Relaxed crystal structures

CuFeO(AsO4) (Pnma), relaxed in r2SCAN:
{"group": "Pnma", "cell": {"a": 8.031, "b": 6.445, "c": 7.29}, "sites": [["Cu", "4a", 0, 0, 0], ["Fe", "4c", 0.6955, 0.25, 0.2076], ["As", "4c", 0.3958, 0.25, 0.8738], ["O", "4c", 0.2305, 0.25, 0.0136], ["O", "4c", 0.5824, 0.25, 0.9733], ["O", "8d", 0.6206, 0.5405, 0.2668], ["O", "4c", 0.9069, 0.25, 0.1135]]}

Cu2O(SO4) (Fddd), relaxed in r2SCAN:
{"group": "Fddd", "origin": 2, "cell": {"a": 7.166, "b": 9.097, "c": 10.909}, "sites": [["Cu", "16c", 0, 0, 0], ["S", "8b", 0.125, 0.125, 0.625], ["O", "8a", 0.125, 0.125, 0.125], ["O", "32h", 0.0091, 0.0284, 0.7022]]}

Cu2O(SeO4) (C2/c), relaxed in r2SCAN:
{"group": "C2/c", "cell": {"a": 7.867, "b": 8.013, "c": 6.879, "beta": 121.46}, "sites": [["Cu", "4a", 0, 0, 0], ["Cu", "4c", 0.25, 0.25, 0], ["Se", "4e", 0, 0.3544, 0.25], ["O", "4e", 0, 0.872, 0.25], ["O", "8f", 0.1032, 0.22, 0.1539], ["O", "8f", 0.178, 0.4674, 0.4468]]}

Cu2O(SO4) (Fddd), relaxed in HSE06:
{"group": "Fddd", "origin": 2, "cell": {"a": 7.186, "b": 9.09, "c": 11.001}, "sites": [["Cu", "16c", 0, 0, 0], ["S", "8b", 0.125, 0.125, 0.625], ["O", "8a", 0.125, 0.125, 0.125], ["O", "32h", 0.0093, 0.0291, 0.701]]}

CuFeO(AsO4) (C2/c), relaxed in HSE06:
{"group": "C2/c", "cell": {"a": 7.444, "b": 8.343, "c": 7.169, "beta": 121.34}, "sites": [["Cu", "4c", 0.25, 0.25, 0], ["Fe", "4b", 0, 0.5, 0], ["As", "4e", 0, 0.15, 0.25], ["O", "8f", 0.2011, 0.0342, 0.4191], ["O", "8f", 0.0844, 0.2783, 0.1296], ["O", "4e", 0, 0.619, 0.25]]}
